Relaxed surfaces of MoAlB (Cmcm)

Miller indices refer to the conventional cell with roughly a = 3.2 Å, b = 14.0 Å, c = 3.1 Å. A slab's termination, or an adsorbate's site, needn't be the most stable one. Unless it was free, the lattice is the bulk crystal's, which may come from another functional.

A (010) slab with H2O added as an adsorbate (Al16B16H2Mo16O), relaxed in RPBE with the first 24 atoms held:
51
Lattice="0 6.4661 0 -6.2479 -3.2331 0 0 0 27.2418" pbc="T T F"
Al -3.905 0 6.041
Al -0.781 0 6.041
Al -3.905 3.233 6.041
Al -0.781 3.233 6.041
Mo -5.467 -1.617 7.603
Mo -5.467 1.617 7.603
Mo -2.343 1.617 7.603
Mo -2.343 4.85 7.603
B -3.905 0 8.365
B -0.781 0 8.365
B -3.905 3.233 8.365
B -0.781 3.233 8.365
B -5.467 0 9.309
B -2.343 0 9.309
B -5.467 3.233 9.309
B -2.343 3.233 9.309
Mo -3.905 -1.617 10.095
Mo -3.905 1.617 10.095
Mo -0.781 1.617 10.095
Mo -0.781 4.85 10.095
Al -5.467 0 11.64
Al -2.343 0 11.64
Al -5.467 3.233 11.64
Al -2.343 3.233 11.64
Al -3.905 -1.617 13.102
Al -3.904 1.616 13.104
Al -0.78 1.617 13.103
Al -0.783 4.85 13.103
Mo -5.47 0.003 14.644
Mo -2.34 0.001 14.645
Mo -5.468 3.231 14.644
Mo -2.342 3.231 14.647
B -3.903 -1.617 15.426
B -3.904 1.62 15.437
B -0.788 1.616 15.441
B -0.777 4.85 15.441
B -5.468 -1.617 16.362
B -5.468 1.618 16.388
B -2.345 1.616 16.397
B -2.337 4.849 16.374
Mo -3.913 -0.005 17.123
Mo -0.77 0.003 17.146
Mo -3.917 3.244 17.134
Mo -0.771 3.224 17.149
Al -5.447 -1.589 18.731
Al -5.436 1.6 18.737
Al -2.337 4.855 18.697
Al -2.388 1.614 18.778
O -5.609 -1.775 20.767
H -5.421 -2.728 20.933
H -0.335 1.549 20.91

A (010) slab with NH3 added as an adsorbate (Al16B16H3Mo16N), relaxed in RPBE with the first 24 atoms held:
52
Lattice="0 6.4661 0 -6.2479 -3.2331 0 0 0 27.2418" pbc="T T F"
Al -3.905 0 6.041
Al -0.781 0 6.041
Al -3.905 3.233 6.041
Al -0.781 3.233 6.041
Mo -5.467 -1.617 7.603
Mo -5.467 1.617 7.603
Mo -2.343 1.617 7.603
Mo -2.343 4.85 7.603
B -3.905 0 8.365
B -0.781 0 8.365
B -3.905 3.233 8.365
B -0.781 3.233 8.365
B -5.467 0 9.309
B -2.343 0 9.309
B -5.467 3.233 9.309
B -2.343 3.233 9.309
Mo -3.905 -1.617 10.095
Mo -3.905 1.617 10.095
Mo -0.781 1.617 10.095
Mo -0.781 4.85 10.095
Al -5.467 0 11.64
Al -2.343 0 11.64
Al -5.467 3.233 11.64
Al -2.343 3.233 11.64
Al -3.904 -1.617 13.104
Al -3.905 1.617 13.103
Al -0.783 1.617 13.104
Al -0.78 4.85 13.103
Mo -5.469 -0.003 14.644
Mo -2.341 -0.001 14.645
Mo -5.469 3.236 14.644
Mo -2.341 3.234 14.645
B -3.905 -1.616 15.436
B -3.902 1.617 15.427
B -0.777 1.617 15.444
B -0.787 4.85 15.442
B -5.469 -1.616 16.388
B -5.469 1.617 16.364
B -2.335 1.617 16.38
B -2.347 4.85 16.393
Mo -3.917 0.011 17.124
Mo -3.916 3.223 17.124
Mo -0.768 -0.008 17.15
Mo -0.768 3.241 17.15
Al -5.434 -1.616 18.742
Al -2.326 1.616 18.713
Al -5.466 1.616 18.757
Al -2.398 4.849 18.769
N -5.436 1.613 20.825
H -4.935 0.788 21.174
H -4.973 2.458 21.179
H -0.147 4.823 21.192
